Relaxed structures: amorphous SiO2/HfO2 with an oxide layer of 75% U and 25% Sr

Each slab has the added oxide between SiO2 below and HfO2 above. Learned potentials melted, quenched and relaxed it. DFT then relaxed only its middle, for up to 12 steps.

A slab (Hf24O116Si24Sr2U6), relaxed in r2SCAN:
172
Lattice="10.5 0 0 0 10.5 0 0 0 30" pbc="T T F"
O 4.976 3.59 5.2
O 7.311 4.863 5.251
O 5.118 6.359 5.26
O 6.064 8.851 5.312
O 5.819 0.955 5.401
O 8.28 0.032 5.533
O 8.697 2.614 5.506
O 0.345 1.408 5.579
O 3.318 1.573 5.678
Si 5.746 4.946 5.716
O 3.46 8.271 5.915
Si 6.719 10.214 5.937
Si 4.845 2.131 5.952
O 9.864 5.05 6.009
Si 5.002 7.804 5.99
Si 9.296 1.217 6.082
Si 8.514 4.124 6.064
Si 1.825 1.175 6.256
O 1.703 10.051 6.262
O 1.164 7.209 6.467
Si 2.095 8.552 6.742
Si 0.31 5.913 7.041
O 5.679 4.941 7.349
O 1.847 2.175 7.544
O 5.481 2.404 7.462
O 7.958 3.794 7.56
O 5.318 7.782 7.59
O 6.62 9.999 7.574
O 9.252 0.925 7.712
O 1.253 4.799 7.773
Si 6.4 3.652 8.033
O 9.771 6.56 8.066
O 2.117 8.838 8.34
Si 1.799 3.466 8.523
Si 5.643 9.071 8.523
O 8.858 8.914 8.741
O 4.357 10.012 8.841
Si 9.149 10.47 8.989
Si 9.414 7.494 9.3
O 3.03 3.925 9.501
Si 3.089 9.217 9.542
O 6.343 3.779 9.626
O 0.03 0.366 9.74
O 0.757 2.976 9.657
O 7.972 0.286 10.042
O 6.202 8.603 9.983
O 3.521 7.752 10.063
O 8.19 7.014 10.238
O 0.225 7.517 10.223
Si 0.16 1.799 10.533
O 9.178 2.401 10.841
O 2.418 9.993 10.769
Si 3.27 4.161 11.125
Si 7.145 7.921 11.098
Si 8.003 1.352 11.235
Si 6.071 3.329 11.156
O 6.486 1.792 11.305
O 3.861 5.649 11.42
O 4.527 3.249 11.528
Si 3.369 7.159 11.549
O 0.932 1.267 11.868
Si 0.337 7.529 11.85
Si 1.432 10.219 12.059
O 2.091 3.817 12.167
O 7.035 4.152 12.18
O 6.624 6.779 12.167
O 1.877 7.138 12.173
O 7.731 9.006 12.193
O 0.208 9.134 12.192
O 4.276 8.204 12.434
O 9.761 6.521 12.507
O 8.432 1.054 12.766
U 7.884 5.677 13.352
O 2.262 10.031 13.422
O 4.631 0.771 13.828
Si 7.693 8.957 13.849
Hf 1.905 3.401 14.117
U 4.074 9.229 14.184
O 0.169 2.27 14.29
O 8.229 7.507 14.424
O 6.165 9.034 14.381
O 8.649 4.343 14.517
U 8.754 1.782 14.607
O 3.953 3.928 14.575
O 8.538 10.028 14.741
O 3.634 7.077 14.77
O 1.152 4.981 14.893
O 6.299 5.616 14.857
O 6.644 2.158 15.013
O 2.732 2.002 15.526
U 4.686 1.859 15.561
U 4.521 5.612 15.798
O 3.921 10.027 15.867
O 8.894 1.909 16.421
Hf 0.999 5.622 16.765
O 2.949 5.245 16.908
Sr 8.487 8.747 16.858
O 5.332 4.085 17.131
O 4.738 7.458 17.104
Sr 7.868 4.148 17.245
O 0.082 7.325 17.243
O 5.48 1.155 17.277
O 10.394 4.191 17.401
O 7.095 6.865 17.829
O 6.731 9.442 18.683
U 5.598 7.605 18.846
O 3.836 2.188 19.111
O 9.174 2.535 19.109
O 1.337 5.709 19.078
O 9.424 9.079 19.059
Hf 4.996 3.915 19.213
O 4.145 5.841 19.157
O 9.24 5.783 19.246
O 4.199 9.345 19.176
Hf 5.41 0.601 19.274
Hf 0.009 7.427 19.301
Hf 10.395 4.062 19.438
O 6.412 2.493 19.534
O 6.585 5.039 19.753
O 1.709 0.406 20.407
O 1.637 7.796 20.419
O 1.446 3.638 20.591
Hf 2.81 5.892 20.607
O 6.842 7.661 20.616
Hf 8.158 9.36 20.576
O 6.849 0.406 20.71
Hf 2.674 2.074 20.735
Hf 8.107 2.095 20.685
Hf 2.892 9.352 20.724
Hf 7.966 5.915 20.78
O 4.019 4.074 21.092
O 9.292 0.517 21.2
O 4.194 0.559 21.178
O 9.08 4.056 21.184
O 4.029 7.489 21.187
O 9.371 7.529 21.164
O 2.897 2.281 22.821
O 8.148 2.277 22.82
O 2.899 5.774 22.816
O 8.147 5.779 22.816
O 2.897 9.29 22.813
O 8.146 9.289 22.812
O 0.172 2.279 23.02
O 5.423 2.276 23.01
O 0.17 5.776 23.013
O 5.421 5.772 23.017
O 0.17 9.28 23.01
O 5.419 9.275 23.013
Hf 4.304 0.526 23.302
Hf 9.554 0.529 23.305
Hf 4.304 4.022 23.307
Hf 9.556 4.025 23.308
Hf 4.31 7.524 23.303
Hf 9.557 7.529 23.3
Hf 1.641 2.277 24.407
Hf 6.888 2.273 24.403
Hf 1.642 5.776 24.399
Hf 6.892 5.773 24.401
Hf 1.641 9.281 24.397
Hf 6.892 9.277 24.399
O 0.488 0.526 24.831
O 2.93 0.529 24.776
O 5.737 0.526 24.828
O 8.179 0.525 24.777
O 0.491 4.03 24.834
O 2.932 4.028 24.779
O 5.74 4.021 24.832
O 8.18 4.028 24.776
O 0.495 7.528 24.822
O 2.934 7.53 24.769
O 5.745 7.524 24.828
O 8.184 7.53 24.769

A slab (Hf24O116Si24Sr2U6), relaxed in r2SCAN:
172
Lattice="10.5 0 0 0 10.5 0 0 0 31" pbc="T T F"
O 4.485 0.013 5.074
O 4.401 7.62 5.137
O 4.502 2.638 5.621
O 2.312 8.982 5.714
Si 3.951 9.093 5.673
O 3.802 5.15 5.816
Si 5.057 1.201 6.071
O 6.688 1.162 6.236
O 2.048 3.235 6.449
Si 4.222 6.594 6.418
Si 3.596 3.694 6.465
O 0.42 6.954 6.851
Si 1.615 8.083 6.924
O 8.996 0.065 7.123
O 10.227 4.294 7.074
O 4.698 9.013 7.137
O 5.656 6.439 7.16
O 8.428 6.353 7.35
O 2.917 7.122 7.332
Si 0.862 3.185 7.549
Si 7.608 0.792 7.552
O 4.47 0.941 7.589
Si 9.959 5.845 7.59
O 0.477 1.61 7.732
O 0.916 9.347 7.725
Si 10.395 0.1 7.986
O 4.059 3.789 8.012
Si 6.963 6.134 8.052
O 6.933 4.547 8.343
Si 5.059 10.08 8.285
O 8.03 2.126 8.424
O 6.671 10.283 8.451
O 1.39 3.783 8.976
O 9.995 5.898 9.247
O 6.749 7.225 9.237
Si 7.435 3.335 9.299
Si 3.039 3.974 9.337
O 10.231 0.031 9.591
O 4.294 9.441 9.553
O 6.141 2.736 10.015
O 3.209 5.416 10.048
O 8.614 3.902 10.292
O 3.595 2.972 10.476
Si 9.255 5.369 10.593
Si 6.583 7.095 10.821
O 2.104 10.043 10.942
Si 3.718 9.956 10.987
Si 0.472 10.259 11.01
O 4.534 0.819 11.117
Si 4.979 2.344 11.059
O 7.926 6.231 11.174
O 5.221 6.44 11.3
O 10.277 8.844 11.497
Si 3.734 5.794 11.55
O 6.864 8.464 11.682
O 10.153 5.81 11.87
O 0.086 0.964 11.993
O 2.642 6.839 12.149
O 4.335 9.047 12.195
O 5.723 2.589 12.478
O 3.903 4.639 12.652
U 9.314 7.599 12.796
Si 5.843 9.11 12.838
O 6.168 0.109 13.25
O 2.487 2.21 13.482
O 10.028 3.389 13.455
Si 6.448 1.668 13.645
Si 2.022 6.703 13.644
O 8.056 1.694 13.825
O 0.62 7.514 13.808
O 8.595 8.96 13.912
U 10.255 1.59 14.008
O 1.614 5.157 13.991
O 5.993 8.146 14.143
O 8.613 6.489 14.371
U 3.268 3.521 14.461
O 0.405 10.499 14.452
O 3.012 7.322 14.732
O 5.633 2.261 14.931
U 10.172 4.82 15.189
O 3.789 10.197 15.231
Hf 4.446 8.387 15.531
O 1.016 3.151 15.598
O 3.831 4.769 15.63
O 8.794 3.718 15.846
Hf 7.851 8.001 15.82
O 0.507 6.039 16.285
O 3.309 2.21 16.388
Si 3.528 0.592 16.563
O 10.128 1.327 16.603
O 9.207 9.116 16.628
O 7.358 0.869 16.66
O 6.187 8.525 16.782
O 6.168 4.33 16.876
U 6.579 2.56 17.01
O 8.194 6.504 17.1
Sr 1.243 8.262 17.115
O 2.096 0.2 17.222
O 3.74 8.063 17.324
O 4.808 0.43 17.522
Hf 1.444 2.24 17.514
U 9.201 0.343 17.999
O 1.679 4.027 18.284
Sr 4.058 5.067 18.37
O 8.105 2.232 18.596
Si 8.817 6.322 18.58
Hf 5.075 9.152 18.565
O 10.3 6.991 18.71
O 5.45 2.897 18.795
O 0.303 1.503 19.036
O 9.17 4.772 18.959
O 0.225 9.524 19.003
O 8.066 9.878 19.186
O 2.882 1.671 19.384
O 3.254 9.383 19.589
O 2.293 6.272 19.659
O 8.044 7.119 19.804
O 5.124 7.539 19.754
Hf 0.788 4.909 19.899
O 5.771 10.483 19.991
Hf 1.645 0.174 20.059
Hf 8.137 3.433 20.247
Hf 4.651 1.705 20.296
Hf 9.915 8.189 20.421
O 6.975 4.874 20.818
Hf 3.19 7.688 20.779
O 9.87 3.344 21.123
O 6.947 2.069 21.244
O 0.041 6.274 21.178
Hf 6.289 6.654 21.239
O 1.29 8.791 21.247
Hf 7.338 10.481 21.33
O 1.829 4.036 21.414
O 9.331 10.201 21.351
O 4.346 5.919 21.452
O 4.614 3.204 21.695
O 1.348 1.002 21.848
O 4.093 0.698 21.985
O 6.98 8.628 21.971
O 9.538 7.989 22.43
O 3.832 8.232 22.553
Hf 0.621 2.785 22.692
Hf 3.391 4.585 22.699
Hf 0.12 9.778 23.105
Hf 5.948 2.723 23.173
Hf 0.222 6.331 23.206
O 6.671 6.441 23.202
O 6.787 0.693 23.287
O 2.242 6.064 23.431
Hf 3.145 0.972 23.666
O 10.335 4.397 23.713
Hf 8.008 8.016 23.748
O 10.294 1.229 23.809
O 2.393 2.901 23.839
O 5.027 4.524 23.941
O 7.815 3.104 24.004
O 1.86 10.027 23.97
O 0.773 7.938 24.218
Hf 2.865 8.096 24.222
O 8.95 9.695 24.365
O 4.862 1.715 24.49
O 9.071 6.437 24.454
Hf 8.583 1.353 24.925
O 3.982 9.829 24.922
Hf 5.901 10.28 24.904
Hf 5.669 6.238 24.964
Hf 8.707 4.48 25.139
O 6.467 8.308 25.074
O 3.915 6.969 25.466
O 7.053 5.239 25.938
O 9.306 2.825 26.043
O 7.141 0.661 26.094

A slab (Hf24O116Si24Sr2U6), relaxed in r2SCAN:
172
Lattice="10.5 0 0 0 10.5 0 0 0 30" pbc="T T F"
O 0.985 2.749 5.192
O 1.237 5.369 5.319
O 4.037 5.784 5.39
O 2.299 7.861 5.544
O 2.121 0.061 5.566
O 10.129 0.573 5.567
O 9.185 4.072 5.775
Si 1.067 1.28 5.901
Si 0.334 4.105 5.889
O 6.572 4.59 5.878
Si 2.515 6.272 5.867
O 6.233 7.219 5.938
O 8.583 8.67 5.871
O 7.373 2.01 5.954
Si 5.492 5.781 6.204
Si 7.741 3.559 6.406
Si 1.964 9.177 6.441
O 6.373 9.893 6.411
Si 9.562 9.841 6.479
Si 7.108 8.425 6.57
Si 7.122 0.737 6.969
O 0.416 9.106 6.991
O 8.574 0.166 7.496
O 1.441 1.63 7.47
O 0.587 4.054 7.49
O 2.531 6.176 7.484
O 5.068 5.57 7.764
O 2.905 9.26 7.767
O 3.155 3.699 8.035
O 7.752 3.458 8.061
O 7.347 8.009 8.13
O 6.284 1.317 8.226
Si 1.657 3.068 8.206
Si 3.575 5.255 8.319
Si 7.034 2.458 9.094
Si 2.948 9.644 9.404
O 9.514 8.519 9.493
Si 7.986 8.022 9.589
O 1.156 2.996 9.721
O 3.379 5.558 9.892
O 8.193 1.845 10.048
O 5.9 3.179 9.972
O 1.627 8.814 10.034
O 4.387 8.985 9.983
O 2.844 0.54 10.119
O 7.97 6.567 10.26
O 7.067 9.027 10.463
Si 0.112 9.103 10.516
O 10.292 0.222 10.65
O 9.776 4.729 10.582
Si 0.485 3.731 10.977
Si 9.25 1.336 11.14
Si 5.571 9.107 11.076
Si 8.55 5.513 11.332
Si 5.94 3.707 11.489
Si 3.188 5.178 11.458
O 1.753 4.428 11.734
O 7.235 4.627 11.713
O 10.177 2.522 11.772
O 5.653 0.037 11.916
O 4.5 4.296 11.872
O 10.437 8.58 12.019
O 5.378 7.96 12.192
O 8.313 0.826 12.418
O 3.246 6.482 12.389
O 6.216 2.498 12.544
Sr 2.267 0.092 12.579
O 9.151 6.057 12.699
Si 6.678 0.957 12.76
Si 4.312 7.351 13.257
U 9.871 7.651 13.913
O 1.038 2.094 13.96
O 1.057 7.031 13.981
O 8.155 8.175 14.025
O 3.515 8.556 14.012
O 3.791 2.555 14.17
O 5.165 6.389 14.286
O 10.459 10.206 14.285
O 6.642 0.814 14.352
O 8.839 2.901 14.639
U 9.677 1.318 14.71
Sr 6.107 3.363 15.08
O 2.517 0.326 15.246
O 2.187 4.826 15.371
U 2.438 2.486 15.453
O 5.608 8.841 15.68
O 9.941 6.208 15.931
Hf 3.48 9.301 15.993
O 8.485 10.271 16.049
O 7.309 5.301 16.068
Hf 5.858 6.891 16.076
O 1.628 8.067 16.319
U 6.651 0.073 16.441
O 4.788 0.527 16.465
O 0.636 2.181 16.469
U 1.729 6.192 16.645
Si 8.548 6.146 16.715
O 7.354 1.99 16.755
O 3.981 3.111 16.753
O 3.975 7.113 16.758
O 7.73 7.602 16.772
O 1.579 4.538 17.931
O 3.165 9.439 18.088
O 8.863 6.064 18.326
O 9.463 1.096 18.522
O 2.453 1.574 18.532
O 9.361 3.607 18.476
O 6.05 3.661 18.509
O 5.87 6.444 18.466
O 9.287 8.836 18.544
O 6.002 8.979 18.467
O 6.002 1.108 18.635
Hf 4.361 2.446 18.621
Hf 0.562 2.482 18.649
O 2.364 6.791 18.672
Hf 7.71 2.476 18.848
Hf 4.168 7.749 18.876
Hf 7.599 7.716 18.927
O 3.937 3.998 19.834
Hf 2.554 10.434 19.895
Hf 5.877 5.037 20.006
Hf 2.207 5.248 20.014
U 9.593 10.104 20
Hf 9.429 5.002 20.055
O 0.89 9.225 20.077
Hf 5.906 10.276 20.131
O 0.713 3.818 20.205
O 0.699 1.188 20.414
O 7.665 3.916 20.36
O 7.662 9.121 20.431
O 4.168 9.152 20.376
O 4.217 1.204 20.461
O 7.73 1.157 20.491
O 0.517 6.323 20.541
O 4.184 6.429 20.502
O 7.621 6.433 20.515
O 2.41 0.032 22.168
O 5.919 0.035 22.166
O 9.42 0.035 22.162
O 2.408 5.284 22.17
O 5.917 5.288 22.166
O 9.415 5.288 22.172
O 2.413 2.556 22.368
O 5.915 2.56 22.358
O 9.414 2.562 22.36
O 2.423 7.809 22.365
O 5.922 7.812 22.357
O 9.425 7.81 22.365
Hf 7.667 1.444 22.647
Hf 0.662 1.442 22.651
Hf 4.165 1.444 22.653
Hf 0.672 6.692 22.658
Hf 4.172 6.695 22.652
Hf 7.671 6.695 22.652
Hf 5.917 4.029 23.747
Hf 5.925 9.277 23.748
Hf 9.425 9.28 23.749
Hf 2.414 4.027 23.753
Hf 9.414 4.028 23.753
Hf 2.423 9.277 23.753
O 0.666 0.066 24.123
O 4.168 0.068 24.122
O 7.676 0.068 24.117
O 0.666 5.317 24.13
O 4.164 5.319 24.119
O 7.663 5.32 24.125
O 0.66 2.875 24.18
O 4.168 2.879 24.178
O 7.663 2.878 24.176
O 0.676 8.125 24.185
O 4.178 8.127 24.18
O 7.671 8.128 24.178

A slab (Hf24O116Si24Sr2U6), relaxed in r2SCAN:
172
Lattice="10.5 0 0 0 10.5 0 0 0 30" pbc="T T F"
O 5.09 1.649 5.176
O 2.459 2.173 5.192
O 3.092 10.142 5.159
O 7.808 2.2 5.441
O 2.63 7.328 5.466
Si 3.602 1.123 5.661
O 6.095 4.151 5.703
O 10.441 2.784 5.756
O 2.141 4.635 5.849
O 9.418 0.23 5.919
Si 6.279 2.517 5.893
O 0.182 6.115 5.911
Si 3.26 8.761 6.009
Si 1.507 3.139 6.088
Si 9.194 1.832 6.218
Si 1.749 6.162 6.242
O 4.846 8.746 6.232
O 8.343 5.433 6.348
O 9.32 8.074 6.476
O 6.265 6.781 6.648
Si 6.777 5.261 6.693
Si 9.443 6.507 6.847
O 7.219 9.412 6.771
Si 8.832 9.543 6.872
Si 6.088 8.315 7.138
O 3.617 1.126 7.292
O 6.202 2.205 7.492
O 2.619 8.9 7.487
O 1.699 2.822 7.683
O 8.988 1.961 7.842
O 1.749 6.509 7.849
O 6.53 4.688 8.193
Si 3.077 2.262 8.319
O 4.138 3.494 8.419
O 9.324 9.931 8.371
O 9.465 6.393 8.479
Si 5.746 3.326 8.57
Si 2.61 7.685 8.561
O 5.972 8.357 8.771
O 3.969 6.852 8.875
Si 9.236 0.897 9.049
O 2.862 1.629 9.799
Si 5.082 7.567 9.834
O 1.929 8.22 9.896
O 0 0.987 10.049
O 7.964 1.087 9.957
O 6.039 2.871 10.071
Si 9.695 6.165 10.081
O 5.814 6.271 10.411
O 0.48 5.231 10.609
O 9.977 7.654 10.665
O 8.338 5.614 10.812
Si 6.894 1.766 10.901
O 4.579 8.684 10.914
Si 0.924 8.178 11.148
O 5.97 0.489 11.199
Si 2.77 1.747 11.408
Si 6.97 6.11 11.504
Si 0.101 0.59 11.642
O 0.807 9.606 11.82
O 3.004 3.278 11.936
Si 4.933 9.988 11.854
O 3.6 0.458 12.075
O 1.319 1.571 12.139
O 7.472 2.614 12.15
O 7.05 7.533 12.242
O 1.492 7.121 12.261
U 1.683 5.106 12.416
O 9.364 0.664 12.582
O 6.323 5.115 12.656
O 3.688 5.81 12.718
O 5.591 9.379 13.22
O 10.293 5.454 13.311
O 5.312 1.939 13.524
Si 5.016 5.553 13.603
Si 6.567 8.131 13.717
U 6.772 2.875 14.106
O 1.966 4.481 14.255
O 5.438 6.997 14.337
O 8.04 8.047 14.434
Sr 3.204 2.287 14.562
O 4.984 4.315 14.623
O 7.41 1.004 14.669
O 8.14 4.219 14.658
Sr 9.486 10.154 14.68
U 9.33 6.051 15.019
O 0.542 6.818 15.473
O 5.939 9.094 15.713
O 9.866 1.852 16.148
O 10.253 4.58 16.334
Hf 1.758 5.095 16.311
Hf 4.41 8.064 16.348
Hf 6.539 0.331 16.407
O 4.845 1.597 16.485
O 2.645 3.36 16.616
O 3.315 6.354 16.613
O 7.241 2.536 16.66
O 8.358 6.346 16.687
O 3.287 9.52 16.764
O 8.411 10.049 16.814
U 8.987 2.898 17.407
Hf 3.973 2.599 17.932
O 4.686 7.917 18.337
O 6.518 0.171 18.401
O 1.782 5.155 18.368
O 0.529 10.468 18.402
O 0.23 3.006 18.508
O 4.658 4.574 18.521
O 7.823 4.405 18.636
O 2.843 1.172 18.719
O 7.248 7.981 18.678
O 9.797 7.964 18.706
Hf 8.547 9.657 18.718
Hf 8.47 6.416 18.786
O 2.161 7.944 18.812
Hf 3.499 6.26 18.89
Hf 3.236 9.727 18.852
O 8.788 1.232 19.086
O 5.149 2.477 19.664
U 0.381 1.017 19.953
U 0.878 4.399 20.139
Hf 6.157 4.387 20.066
O 10.094 5.905 20.066
Hf 6.426 1.039 20.199
Hf 0.739 8.082 20.18
Hf 5.924 8.1 20.201
O 4.786 9.79 20.187
O 4.911 6.295 20.362
O 2.257 3.104 20.502
O 9.966 9.725 20.542
O 7.422 6.175 20.563
O 2.032 9.716 20.607
O 2.17 6.173 20.663
O 7.383 9.672 20.671
O 7.333 2.799 20.758
O 10.237 2.617 20.89
O 0.997 0.982 22.306
O 6.246 0.977 22.318
O 0.992 4.478 22.307
O 6.242 4.472 22.32
O 0.994 7.98 22.308
O 6.243 7.968 22.32
O 3.526 0.977 22.502
O 8.775 0.975 22.512
O 3.522 4.481 22.504
O 8.769 4.472 22.52
O 3.524 7.98 22.504
O 8.772 7.974 22.515
Hf 2.409 2.728 22.785
Hf 7.658 2.722 22.807
Hf 2.408 6.229 22.788
Hf 7.658 6.223 22.806
Hf 2.409 9.729 22.788
Hf 7.661 9.724 22.802
Hf 4.992 0.975 23.899
Hf 10.25 0.976 23.897
Hf 4.991 4.476 23.9
Hf 10.249 4.473 23.899
Hf 4.991 7.976 23.9
Hf 10.248 7.975 23.898
O 1.045 2.728 24.264
O 3.845 2.728 24.315
O 6.288 2.723 24.279
O 9.102 2.722 24.332
O 1.044 6.227 24.265
O 3.845 6.23 24.32
O 6.288 6.221 24.279
O 9.103 6.227 24.328
O 1.043 9.731 24.263
O 3.844 9.727 24.323
O 6.287 9.725 24.269
O 9.101 9.727 24.328

A slab (Hf24O116Si24Sr2U6), relaxed in r2SCAN:
172
Lattice="10.5 0 0 0 10.5 0 0 0 30" pbc="T T F"
O 4.387 8.602 5.17
O 2.157 7.042 5.311
O 7.006 9.18 5.336
O 1.742 9.541 5.389
O 4.971 0.527 5.581
O 9.665 8.575 5.598
Si 2.89 8.423 5.746
Si 5.517 9.542 5.887
O 5.868 2.868 6.025
O 2.182 4.626 6.05
O 10.315 5.756 5.99
O 10.125 0.453 6.118
O 7.888 6.806 6.094
O 8.047 4.34 6.195
Si 8.16 8.385 6.169
Si 0.329 9.527 6.208
O 3.144 2.26 6.333
Si 1.388 6 6.288
Si 4.702 1.822 6.492
O 0.4 2.81 6.509
Si 8.85 5.644 6.659
Si 1.938 3.24 6.813
Si 7.188 3.207 6.917
Si 9.874 1.693 7.09
O 8.286 2.009 7.072
O 3.113 8.473 7.363
O 5.635 9.435 7.5
O 0.643 9.047 7.746
O 1.496 6.551 7.819
O 8.072 8.752 7.763
O 4.987 1.571 8.084
O 8.966 5.626 8.282
Si 1.843 8.073 8.287
O 1.97 3.516 8.398
O 6.578 3.609 8.386
O 10.328 1.296 8.575
Si 6.776 9.222 8.627
Si 5.496 2.688 9.174
O 7.292 0.014 9.45
O 4.253 3.519 9.739
O 5.963 8.295 9.711
Si 2.655 3.642 9.822
Si 9.072 5.857 9.887
O 2.073 7.838 9.852
Si 0.458 1.606 10.085
O 0.094 6.267 10.145
O 1.908 2.338 10.444
O 2.496 5.141 10.368
O 6.139 2.07 10.514
O 8.224 7.088 10.497
Si 1.587 6.437 10.621
O 8.671 4.595 10.829
O 0.682 0.226 10.926
Si 6.791 0.647 10.854
O 9.875 2.454 10.879
Si 5.501 8.555 11.25
O 5.712 10.142 11.528
O 3.969 8.263 11.602
Si 9.71 3.764 11.823
O 7.961 0.853 11.918
Si 8.024 7.426 12.088
O 0.498 4.555 12.238
O 1.812 6.861 12.175
O 6.396 7.625 12.239
O 8.729 8.871 12.321
Si 0.975 0.168 12.52
Si 2.777 8.082 12.656
O 1.744 9.3 12.786
Si 8.542 10.312 13.01
O 1.943 1.307 13.227
O 8.544 6.375 13.154
O 10.065 0.322 13.349
O 9.001 3.271 13.252
Sr 7.021 4.748 14.049
Sr 0.373 6.024 14.11
O 3.307 7.661 14.098
O 7.603 10.31 14.307
O 0.992 3.288 14.991
O 4.469 4.399 15.025
U 2.585 1.525 15.182
O 3.065 10.198 15.19
U 9.668 2.726 15.277
O 5.172 1.222 15.402
O 7.696 2.519 15.365
O 9.206 4.787 15.565
O 0.845 8.204 15.619
O 0.656 0.891 15.78
Hf 2.945 8.044 15.988
U 6.798 0.635 16.144
O 2.635 6.087 16.399
O 6.633 5.25 16.456
O 4.833 7.385 16.516
O 8.633 0.353 16.688
U 4.488 5.118 16.739
O 2.651 2.276 16.988
U 0.161 9.493 17.054
O 6.039 9.544 17.088
O 9.212 8.205 17.241
O 9.43 3.071 17.398
O 2.089 9.398 17.423
Hf 8.406 4.987 17.47
O 5.394 3 17.564
Hf 5.844 7.833 18.235
O 4.635 5.788 18.543
O 9.959 5.776 18.622
O 0.261 0.821 18.728
O 7.399 6.449 18.71
O 3.997 0.78 18.9
Hf 2.158 1.928 19.011
O 7.621 3.883 19.02
O 7.326 1.267 19.07
O 0.255 8.73 19.167
O 7.395 8.922 19.195
O 4.201 8.308 19.265
U 5.44 2.399 19.401
Hf 9.187 2.394 19.391
Hf 9.017 7.655 19.382
O 0.692 3.268 19.612
O 3.54 3.208 19.653
Hf 0.225 5.077 20.45
O 2.074 5.791 20.536
O 2.112 0.692 20.646
Hf 3.946 10.027 20.551
Hf 0.312 10.188 20.569
Hf 7.348 10.294 20.647
Hf 7.251 5.19 20.665
Hf 3.733 6.83 20.695
O 9.199 0.908 20.789
O 5.56 0.983 20.904
O 5.649 6.322 20.88
O 9.048 6.279 20.905
O 9.138 3.674 21.035
O 5.945 3.606 21.057
O 2.5 8.59 21.125
O 9.121 8.928 21.088
O 5.677 9.038 21.174
O 0.443 4.831 22.727
O 3.943 4.832 22.728
O 7.445 4.829 22.727
O 0.451 10.082 22.723
O 3.95 10.077 22.723
O 7.444 10.081 22.726
O 0.444 2.306 22.921
O 3.946 2.304 22.914
O 7.442 2.303 22.918
O 0.44 7.555 22.921
O 3.944 7.553 22.924
O 7.448 7.551 22.915
Hf 2.195 3.421 23.207
Hf 5.693 3.423 23.209
Hf 9.192 3.421 23.209
Hf 2.193 8.668 23.206
Hf 5.697 8.669 23.207
Hf 9.194 8.671 23.206
Hf 0.446 0.833 24.307
Hf 3.947 0.833 24.305
Hf 7.443 0.836 24.309
Hf 0.439 6.083 24.312
Hf 3.941 6.083 24.314
Hf 7.444 6.085 24.311
O 2.198 1.979 24.73
O 5.692 1.984 24.737
O 9.192 1.984 24.736
O 2.192 4.787 24.683
O 5.691 4.791 24.684
O 9.192 4.791 24.682
O 2.188 7.23 24.736
O 5.697 7.232 24.735
O 9.19 7.235 24.741
O 2.198 10.038 24.678
O 5.698 10.04 24.68
O 9.198 10.044 24.674
